Relaxed structures from a DFT study of interstitial N in a stack of monoclinic HfO2(001) between TiN(111) electrodes

They can include metastable forms and reference structures, such as a clean host or a free molecule. Learned potentials proposed many of the starting structures, and made any amorphous part.

A periodic cell (Hf72N61O144Ti80, net moment 0.4 μB), relaxed in r2SCAN:
357
Lattice="15.3412 0 0 0 10.3626 0 -0.6477 1.15 25.4566" pbc="T T T"
Ti 14.1 2.752 0.004
Ti 4.844 7.947 0.013
Ti 9.401 0.067 0.128
Ti 0.277 0.196 0.081
Ti 6.434 0.153 0.076
Ti 1.735 2.701 0.112
Ti 4.866 2.683 0.055
Ti 7.943 2.759 0.09
Ti 9.405 5.312 0.103
Ti 0.237 5.381 0.103
Ti 1.735 7.919 0.122
Ti 7.892 7.928 0.062
N 1.843 0.978 1.144
N 11.026 0.998 1.124
N 14.072 1.029 1.136
N 3.329 3.579 1.137
N 6.387 3.61 1.134
N 12.544 3.625 1.121
N 1.825 6.162 1.117
N 4.841 6.173 1.122
N 11.017 6.175 1.097
N 14.034 6.214 1.136
N 0.225 8.787 1.15
N 12.526 8.803 1.1
N 4.843 0.986 1.151
N 7.927 1.012 1.219
N 0.253 3.597 1.158
N 9.486 3.574 1.161
N 7.916 6.184 1.167
N 9.466 8.725 1.172
N 3.315 8.755 1.161
N 6.397 8.754 1.166
Ti 3.328 1.824 2.333
Ti 12.551 1.851 2.29
Ti 4.853 4.442 2.298
Ti 1.81 4.468 2.345
Ti 11.023 4.452 2.309
Ti 14.045 4.456 2.312
Ti 3.321 7.006 2.311
Ti 12.531 7.027 2.264
Ti 9.461 7.057 2.33
Ti 1.805 9.636 2.349
Ti 4.855 9.625 2.331
Ti 11.014 9.639 2.321
Ti 14.051 9.638 2.305
Ti 0.27 1.861 2.384
Ti 6.405 1.871 2.367
Ti 9.449 1.885 2.37
Ti 7.911 4.459 2.361
Ti 6.399 7.018 2.352
Ti 0.244 7.057 2.366
Ti 7.929 9.623 2.381
N 12.534 5.325 3.55
N 1.792 2.705 3.6
N 4.851 2.719 3.58
N 7.934 2.732 3.609
N 11.011 2.732 3.582
N 14.056 2.729 3.571
N 0.259 5.307 3.586
N 3.322 5.305 3.576
N 6.378 5.305 3.574
N 9.471 5.305 3.583
N 1.783 7.886 3.602
N 4.851 7.893 3.576
N 7.923 7.89 3.59
N 11.004 7.905 3.557
N 14.053 7.913 3.56
N 0.25 10.483 3.588
N 3.315 10.484 3.589
N 6.387 10.495 3.588
N 9.479 10.499 3.592
N 12.527 10.511 3.558
Ti 4.84 0.973 4.815
Ti 7.931 1.008 4.83
Ti 10.998 1.014 4.839
Ti 14.071 1.005 4.815
Ti 0.259 3.592 4.822
Ti 3.303 3.559 4.813
Ti 6.404 3.578 4.818
Ti 12.527 3.58 4.82
Ti 1.791 6.163 4.835
Ti 4.837 6.161 4.814
Ti 7.918 6.17 4.813
Ti 10.997 6.187 4.808
Ti 14.085 6.182 4.803
Ti 3.31 8.741 4.829
Ti 0.244 8.772 4.831
Ti 6.393 8.764 4.816
Ti 9.452 8.761 4.817
Ti 12.524 8.762 4.787
Ti 1.767 0.976 4.86
Ti 9.458 3.599 4.868
N 0.247 1.819 6.026
N 3.326 1.827 6.029
N 6.394 1.835 6.01
N 9.479 1.859 6.029
N 1.798 4.413 6.031
N 7.909 4.445 6.034
N 14.068 4.439 6.003
N 4.842 4.468 5.993
N 11.012 4.455 6.024
N 3.318 7.007 6.027
N 6.378 7.02 6.005
N 9.464 7.02 5.997
N 12.512 7.053 5.973
N 1.792 9.586 6.037
N 4.842 9.65 5.996
N 7.92 9.633 6.009
N 10.991 9.643 5.996
N 14.068 9.636 5.997
N 12.498 1.889 6.054
N 0.246 6.999 6.061
Ti 14.088 2.691 7.107
Ti 4.897 2.752 7.064
Ti 6.392 5.275 7.111
Ti 9.467 5.321 7.103
Ti 12.6 5.336 7.063
Ti 4.864 7.925 7.06
Ti 7.921 7.883 7.098
Ti 13.945 7.915 7.121
Ti 11.03 7.976 7.148
Ti 6.394 10.452 7.101
Ti 9.45 10.462 7.129
Ti 12.574 10.457 7.087
Ti 1.771 2.653 7.164
Ti 7.917 2.706 7.189
Ti 0.25 5.211 7.159
Ti 3.335 5.27 7.182
Ti 1.783 7.851 7.15
Ti 0.261 10.417 7.173
Ti 3.341 10.453 7.183
Ti 11.009 2.787 7.26
O 3.346 3.43 8.387
O 13.958 6.155 8.44
O 3.361 8.594 8.403
O 6.404 8.74 8.445
O 9.421 8.702 8.379
N 12.529 8.752 8.369
O 7.939 0.848 8.54
O 13.876 1.022 8.511
O 6.256 3.518 8.463
O 0.392 3.56 8.542
O 7.961 6.11 8.558
O 0.38 8.713 8.565
O 11.197 2.905 9.297
Hf 4.175 1.779 9.624
Hf 4.189 6.931 9.638
Hf 9.457 7.039 9.634
Hf 9.513 1.908 9.665
Hf 2.147 4.536 9.798
Hf 2.153 9.701 9.812
Hf 15.046 2.082 9.861
Hf 7.262 4.508 9.934
Hf 12.254 4.518 9.857
Hf 14.939 7.243 9.854
Hf 7.201 9.78 9.992
Hf 12.414 9.875 10.028
O 5.592 5.686 10.326
O 10.615 10.711 10.334
O 5.582 0.544 10.365
O 10.728 5.722 10.443
O 0.567 5.62 10.467
O 0.563 10.757 10.481
O 13.78 3.433 10.813
O 8.746 3.368 10.932
O 8.66 8.522 10.927
O 3.534 3.331 10.975
O 3.546 8.504 10.986
O 13.82 8.618 10.957
O 3.139 0.725 11.2
O 8.302 0.793 11.239
O 3.146 5.897 11.207
O 8.306 5.964 11.214
O 13.502 6.043 11.201
O 13.552 0.875 11.258
O 0.978 3.223 11.407
O 1.008 8.411 11.437
O 6.312 3.561 11.597
O 11.409 8.723 11.589
O 6.275 8.768 11.628
O 11.47 3.679 11.822
Hf 4.724 4.794 12.135
Hf 14.927 4.798 12.134
Hf 9.849 4.847 12.208
Hf 4.688 9.984 12.167
Hf 9.833 9.981 12.163
Hf 14.996 9.955 12.198
Hf 2.442 2.241 12.552
Hf 7.567 2.255 12.58
Hf 12.68 2.277 12.574
Hf 2.436 7.4 12.557
Hf 7.554 7.434 12.559
Hf 12.683 7.431 12.552
O 11.079 1.03 12.922
O 5.96 6.197 12.945
O 0.921 0.922 13.03
O 5.962 1.019 12.956
O 0.886 6.085 13.017
O 11.069 6.255 12.984
O 4.035 3.33 13.527
O 14.267 3.306 13.502
O 4.018 8.513 13.545
O 9.146 8.506 13.535
O 14.262 8.47 13.544
O 9.149 3.333 13.553
O 13.847 0.65 13.838
O 3.586 0.696 13.796
O 8.703 0.683 13.804
O 13.811 5.838 13.813
O 3.593 5.873 13.798
O 8.697 5.878 13.815
O 1.615 3.063 14.281
O 1.604 8.233 14.289
O 6.76 3.018 14.352
O 6.76 8.192 14.35
O 11.903 8.171 14.399
O 11.941 2.919 14.457
Hf 0.027 1.77 14.785
Hf 5.137 1.786 14.774
Hf 10.255 1.772 14.786
Hf 0.012 6.945 14.779
Hf 5.138 6.965 14.776
Hf 10.258 6.971 14.796
Hf 2.903 4.393 15.187
Hf 8.029 4.389 15.205
Hf 13.143 4.379 15.219
Hf 2.897 9.567 15.195
Hf 8.022 9.568 15.199
Hf 13.15 9.558 15.224
O 11.464 5.516 15.545
O 11.463 10.689 15.535
O 1.286 5.601 15.598
O 6.381 5.576 15.572
O 1.279 10.771 15.598
O 6.381 10.753 15.569
O 4.463 3.271 16.141
O 14.708 3.266 16.149
O 4.463 8.448 16.147
O 9.595 3.267 16.162
O 14.711 8.441 16.175
O 9.59 8.456 16.17
O 4.019 5.911 16.43
O 9.122 5.92 16.426
O 14.243 5.921 16.437
O 4.016 11.092 16.412
O 9.12 11.1 16.402
O 14.251 11.1 16.446
O 2.107 3.625 16.991
O 7.215 3.612 16.993
O 2.113 8.805 17.009
O 7.222 8.793 17.008
O 12.397 3.704 17.107
O 12.387 8.869 17.096
Hf 0.471 4.823 17.415
Hf 5.574 4.801 17.403
Hf 10.689 4.814 17.411
Hf 0.465 9.995 17.427
Hf 5.569 9.977 17.398
Hf 10.68 9.983 17.395
Hf 3.334 2.216 17.813
Hf 8.459 2.216 17.813
Hf 13.595 2.22 17.841
Hf 3.335 7.391 17.831
Hf 8.464 7.398 17.837
Hf 13.59 7.403 17.86
O 11.881 1.106 18.112
O 11.874 6.309 18.128
O 1.687 1.05 18.182
O 6.83 0.99 18.215
O 1.695 6.219 18.205
O 6.83 6.179 18.226
O -0.189 3.339 18.777
O 4.899 3.323 18.762
O 10.016 3.313 18.77
O -0.188 8.518 18.815
O 4.9 8.502 18.77
O 10.018 8.507 18.795
O 9.556 5.846 19.033
O 4.454 11.044 19.029
O 9.536 11.016 18.997
O 4.46 5.864 19.066
O 14.685 5.865 19.061
O 14.683 11.033 19.069
O 2.547 2.952 19.637
O 7.633 2.978 19.599
O 7.647 8.146 19.647
O 12.87 2.835 19.745
O 2.545 8.12 19.663
O 12.85 8.043 19.77
Hf 11.153 1.721 19.991
Hf 6.024 1.758 20.021
Hf 6.04 6.928 20.046
Hf 11.14 6.925 20.03
Hf 0.894 1.782 20.064
Hf 0.885 6.965 20.083
Hf 3.734 4.381 20.433
Hf 8.911 4.351 20.437
Hf 3.74 9.568 20.418
Hf 8.884 9.584 20.442
Hf 14.028 4.376 20.45
Hf 14.033 9.561 20.491
O 12.33 5.471 20.685
O 12.334 10.629 20.72
O 2.112 5.56 20.82
O 2.12 10.736 20.788
O 7.294 5.581 20.951
O 7.254 10.759 20.959
O 10.554 3.289 21.316
O 0.211 3.227 21.419
O 5.298 3.221 21.371
O 5.32 8.412 21.371
O 10.462 8.457 21.399
O 0.199 8.395 21.488
O 9.953 11.063 21.542
O 9.957 5.875 21.649
O 4.882 11.05 21.638
O 4.92 5.828 21.714
O -0.262 5.856 21.714
O -0.256 11.04 21.701
O 8.105 3.458 22.159
O 2.937 3.651 22.234
O 8.005 8.703 22.283
O 2.996 8.872 22.267
O 13.267 3.829 22.365
O 13.276 9.056 22.497
Hf 6.437 4.58 22.618
Hf 1.278 4.744 22.725
Hf 11.529 4.769 22.683
Hf 6.325 9.845 22.654
Hf 1.322 9.938 22.75
Hf 11.454 9.925 22.698
Hf 14.038 2.029 22.863
Hf 4.031 2.132 22.945
Hf 9.684 2.292 22.942
Hf 14.079 7.25 22.918
Hf 4.104 7.313 22.929
Hf 9.409 7.447 22.936
O 12.102 1.471 23.109
O 12.168 6.615 23.172
O 2.258 1.252 23.335
O 2.478 6.266 23.322
O 5.667 3.106 24.065
O 5.718 8.293 24.083
O -0.13 3.053 24.195
O 7.348 5.612 24.154
O 4.516 10.783 24.236
O 7.247 10.772 24.233
O 10.115 10.918 24.228
O 8.713 2.946 24.537
Ti 11.926 1.287 25.249
Ti 2.646 6.397 25.336
Ti 11.918 6.482 25.269
Ti 2.674 1.186 25.359
Ti 10.383 3.879 25.418
Ti 10.337 9.088 25.4
Ti 13.429 9.114 25.409
Ti 5.766 6.5 25.452

A periodic cell (Hf72N61O144Ti80, net moment 0.4 μB), relaxed in r2SCAN:
357
Lattice="15.3412 0 0 0 10.3626 0 -0.6477 1.15 25.4566" pbc="T T T"
Ti 14.074 2.764 0.011
Ti 6.392 5.359 -0.001
Ti 4.817 7.96 0.009
Ti 9.377 0.078 0.131
Ti 0.25 0.207 0.089
Ti 6.413 0.157 0.077
Ti 1.708 2.711 0.11
Ti 4.838 2.693 0.053
Ti 7.922 2.763 0.091
Ti 9.386 5.324 0.107
Ti 0.211 5.391 0.107
Ti 1.708 7.929 0.122
Ti 7.867 7.938 0.064
N 1.815 0.99 1.145
N 4.817 0.997 1.15
N 11.003 1.008 1.129
N 14.046 1.04 1.143
N 3.303 3.59 1.136
N 6.363 3.616 1.132
N 12.521 3.634 1.127
N 1.802 6.172 1.119
N 4.816 6.183 1.121
N 10.994 6.186 1.102
N 14.008 6.224 1.139
N 12.504 8.814 1.106
N 7.904 1.022 1.221
N 0.224 3.607 1.164
N 9.46 3.583 1.163
N 7.892 6.194 1.166
N 9.442 8.735 1.177
N 0.2 8.796 1.153
N 3.287 8.766 1.159
N 6.371 8.762 1.168
Ti 3.298 1.834 2.333
Ti 12.523 1.863 2.304
Ti 4.825 4.449 2.296
Ti 1.784 4.476 2.341
Ti 10.998 4.46 2.309
Ti 14.019 4.469 2.323
Ti 3.296 7.017 2.312
Ti 12.506 7.039 2.269
Ti 9.432 7.065 2.336
Ti 1.779 9.647 2.348
Ti 4.829 9.636 2.329
Ti 10.991 9.65 2.328
Ti 14.025 9.651 2.31
Ti 0.24 1.874 2.395
Ti 6.381 1.88 2.365
Ti 9.427 1.893 2.373
Ti 7.883 4.468 2.361
Ti 6.374 7.029 2.35
Ti 0.218 7.067 2.372
Ti 7.902 9.636 2.385
N 1.761 2.718 3.603
N 4.822 2.728 3.577
N 7.903 2.736 3.608
N 10.986 2.743 3.585
N 14.029 2.741 3.582
N 0.227 5.315 3.592
N 3.289 5.314 3.575
N 6.352 5.314 3.574
N 9.443 5.316 3.578
N 12.507 5.334 3.56
N 1.759 7.898 3.599
N 4.823 7.903 3.573
N 7.896 7.903 3.592
N 10.978 7.919 3.563
N 14.025 7.923 3.566
N 0.222 10.497 3.596
N 3.288 10.496 3.588
N 6.365 10.505 3.593
N 9.451 10.51 3.598
N 12.501 10.519 3.569
Ti 4.818 0.979 4.809
Ti 7.916 1.025 4.846
Ti 14.031 1.017 4.832
Ti 0.228 3.607 4.833
Ti 3.274 3.57 4.81
Ti 6.375 3.588 4.821
Ti 12.498 3.587 4.835
Ti 1.747 6.173 4.847
Ti 4.811 6.161 4.804
Ti 7.891 6.182 4.818
Ti 10.976 6.188 4.796
Ti 14.049 6.193 4.817
Ti 0.227 8.789 4.824
Ti 3.283 8.752 4.823
Ti 6.348 8.766 4.808
Ti 9.427 8.785 4.824
Ti 12.499 8.771 4.802
Ti 1.742 0.99 4.861
Ti 10.965 1.02 4.85
Ti 9.416 3.619 4.85
N 0.217 1.833 6.04
N 3.297 1.839 6.028
N 6.363 1.841 6.009
N 9.441 1.863 6.029
N 1.767 4.418 6.038
N 7.863 4.431 6.022
N 4.811 4.475 5.989
N 10.973 4.461 6.034
N 14.029 4.455 6.035
N 0.219 7.019 6.036
N 3.299 7.021 6.021
N 6.352 7.029 6.001
N 9.438 7.035 5.985
N 12.479 7.086 5.978
N 1.767 9.602 6.043
N 7.888 9.639 6.019
N 14.044 9.625 6.024
N 4.817 9.656 5.987
N 10.983 9.664 6.006
N 12.465 1.902 6.056
Ti 14.043 2.7 7.128
Ti 4.86 2.761 7.057
Ti 6.354 5.286 7.108
Ti 9.394 5.325 7.079
Ti 12.525 5.405 7.093
Ti 4.852 7.941 7.054
Ti 7.906 7.89 7.14
Ti 14.009 7.862 7.103
Ti 10.902 7.96 7.136
Ti 6.365 10.463 7.114
Ti 12.56 10.506 7.086
Ti 1.746 2.675 7.165
Ti 7.883 2.697 7.192
Ti 10.945 2.773 7.22
Ti 0.233 5.242 7.174
Ti 3.315 5.287 7.173
Ti 1.754 7.855 7.155
Ti 0.233 10.424 7.183
Ti 9.451 10.409 7.192
Ti 3.334 10.466 7.172
O 10.913 6.2 8.273
O 3.324 3.421 8.379
O 3.346 8.606 8.382
O 6.303 8.705 8.444
O 7.912 0.904 8.526
O 6.21 3.487 8.481
O 13.912 6.215 8.464
N 9.3 8.731 8.457
O 13.801 0.992 8.563
O 0.405 3.573 8.556
O 7.955 6.093 8.553
O 0.432 8.738 8.563
O 11.106 3.07 9.224
Hf 4.318 1.782 9.637
Hf 4.243 6.943 9.63
Hf 9.495 7.004 9.638
Hf 9.531 1.9 9.659
Hf 2.18 4.528 9.802
Hf 15.015 7.261 9.85
Hf 2.2 9.729 9.8
Hf 15.046 2.083 9.856
Hf 7.278 4.48 9.929
Hf 12.267 4.554 9.93
Hf 7.389 9.656 9.888
Hf 12.453 9.945 9.943
O 5.69 0.484 10.29
O 5.618 5.67 10.311
O 10.786 0.531 10.461
O 0.594 5.6 10.463
O 0.606 10.775 10.47
O 10.803 5.764 10.641
O 13.784 3.449 10.808
O 13.837 8.657 10.829
O 8.755 3.337 10.943
O 3.571 3.322 10.963
O 3.572 8.499 10.963
O 8.761 8.455 11.032
O 3.228 0.723 11.17
O 8.37 0.733 11.216
O 3.184 5.897 11.189
O 8.32 5.92 11.221
O 13.553 6.056 11.224
O 13.576 0.876 11.254
O 1.004 3.202 11.387
O 1.024 8.395 11.406
O 11.455 8.733 11.537
O 6.326 3.53 11.586
O 6.348 8.716 11.556
O 11.472 3.622 11.802
Hf 4.757 4.785 12.127
Hf 14.966 4.792 12.141
Hf 4.79 9.95 12.101
Hf 9.871 4.841 12.242
Hf 15.012 9.946 12.169
Hf 9.892 9.973 12.184
Hf 2.48 2.213 12.534
Hf 2.471 7.399 12.541
Hf 12.666 7.427 12.53
Hf 7.609 2.223 12.563
Hf 12.693 2.253 12.59
Hf 7.607 7.42 12.571
O 6.004 0.994 12.936
O 5.992 6.183 12.94
O 0.951 0.897 13.013
O 11.138 0.985 13.012
O 0.926 6.08 13.008
O 11.125 6.209 13.075
O 4.057 3.323 13.514
O 14.287 3.284 13.49
O 14.267 8.449 13.482
O 4.059 8.505 13.511
O 9.172 3.307 13.568
O 9.19 8.504 13.583
O 13.882 0.634 13.834
O 3.621 0.689 13.774
O 8.73 0.678 13.804
O 13.857 5.817 13.825
O 3.616 5.87 13.786
O 8.729 5.872 13.832
O 6.782 3.008 14.328
O 1.639 3.055 14.255
O 1.627 8.241 14.258
O 6.779 8.2 14.333
O 11.915 8.191 14.386
O 11.951 2.938 14.46
Hf 0.055 1.765 14.773
Hf 5.16 1.777 14.755
Hf 10.277 1.766 14.807
Hf 0.038 6.942 14.764
Hf 5.162 6.962 14.76
Hf 10.286 6.968 14.829
Hf 2.922 4.386 15.17
Hf 8.043 4.373 15.206
Hf 13.166 4.379 15.226
Hf 2.926 9.569 15.166
Hf 8.049 9.561 15.204
Hf 13.165 9.558 15.217
O 11.507 5.532 15.593
O 1.307 5.599 15.589
O 6.404 5.572 15.568
O 11.5 10.704 15.578
O 1.31 10.773 15.59
O 6.405 10.75 15.563
O 4.48 3.265 16.125
O 14.73 3.263 16.141
O 4.481 8.446 16.127
O 14.727 8.443 16.146
O 9.612 3.268 16.177
O 9.612 8.456 16.2
O 4.038 5.908 16.42
O 9.142 5.914 16.437
O 14.271 5.922 16.445
O 4.036 11.088 16.402
O 9.141 11.094 16.409
O 14.278 11.099 16.445
O 2.124 3.617 16.975
O 7.223 3.597 16.984
O 2.129 8.796 16.984
O 7.233 8.78 17.001
O 12.417 3.691 17.116
O 12.405 8.854 17.093
Hf 0.492 4.819 17.411
Hf 5.588 4.797 17.395
Hf 10.711 4.81 17.426
Hf 0.489 9.991 17.415
Hf 5.586 9.973 17.387
Hf 10.704 9.98 17.41
Hf 3.35 2.21 17.801
Hf 8.473 2.213 17.818
Hf 13.615 2.213 17.844
Hf 3.348 7.39 17.816
Hf 8.48 7.394 17.843
Hf 13.607 7.398 17.859
O 11.909 1.093 18.138
O 1.705 1.043 18.18
O 6.846 0.982 18.215
O 1.713 6.214 18.202
O 6.846 6.17 18.226
O 11.898 6.3 18.153
O -0.173 3.335 18.774
O 4.91 3.319 18.753
O 10.03 3.307 18.782
O -0.175 8.515 18.801
O 4.911 8.498 18.758
O 10.035 8.502 18.812
O 9.573 5.844 19.042
O 4.467 11.041 19.025
O 9.553 11.014 19.002
O 4.472 5.861 19.06
O 14.703 5.861 19.066
O 14.702 11.029 19.072
O 2.557 2.954 19.626
O 7.64 2.979 19.595
O 2.554 8.126 19.65
O 7.656 8.146 19.646
O 12.885 2.837 19.753
O 12.865 8.049 19.777
Hf 11.168 1.723 20.002
Hf 6.035 1.754 20.017
Hf 6.049 6.925 20.04
Hf 11.157 6.926 20.041
Hf 0.907 1.784 20.062
Hf 0.896 6.968 20.08
Hf 3.743 4.38 20.425
Hf 8.921 4.351 20.439
Hf 3.749 9.567 20.411
Hf 8.901 9.58 20.443
Hf 14.041 4.377 20.455
Hf 14.046 9.564 20.492
O 12.347 5.476 20.704
O 12.353 10.639 20.744
O 2.123 5.564 20.817
O 2.134 10.74 20.788
O 7.3 5.579 20.949
O 7.266 10.755 20.954
O 10.561 3.292 21.326
O 0.222 3.23 21.42
O 5.302 3.216 21.364
O 5.326 8.407 21.364
O 10.48 8.462 21.408
O 0.204 8.399 21.483
O 9.96 11.064 21.547
O 4.894 11.045 21.642
O 4.925 5.827 21.714
O -0.252 5.86 21.72
O 9.963 5.874 21.652
O -0.247 11.044 21.704
O 8.105 3.454 22.156
O 2.945 3.655 22.229
O 8.019 8.695 22.28
O 3.001 8.874 22.263
O 13.274 3.829 22.373
O 13.286 9.064 22.516
Hf 6.44 4.574 22.61
Hf 6.343 9.835 22.64
Hf 1.286 4.746 22.72
Hf 11.535 4.769 22.691
Hf 1.326 9.939 22.748
Hf 11.46 9.93 22.71
Hf 14.03 2.023 22.864
Hf 4.028 2.127 22.941
Hf 9.686 2.293 22.95
Hf 14.069 7.248 22.919
Hf 4.105 7.313 22.926
Hf 9.431 7.448 22.943
O 12.085 1.486 23.12
O 12.146 6.63 23.173
O 2.246 1.263 23.33
O 2.472 6.275 23.319
O 5.647 3.114 24.065
O 5.704 8.303 24.082
O -0.153 3.048 24.203
O 7.317 5.609 24.16
O 7.224 10.777 24.231
O 10.098 10.921 24.234
O 4.481 10.798 24.251
O 8.695 2.953 24.534
Ti 11.904 1.296 25.26
Ti 2.624 6.41 25.333
Ti 11.897 6.49 25.273
Ti 2.653 1.195 25.356
Ti 10.359 3.889 25.423
Ti 10.319 9.098 25.405
Ti 13.404 9.123 25.412
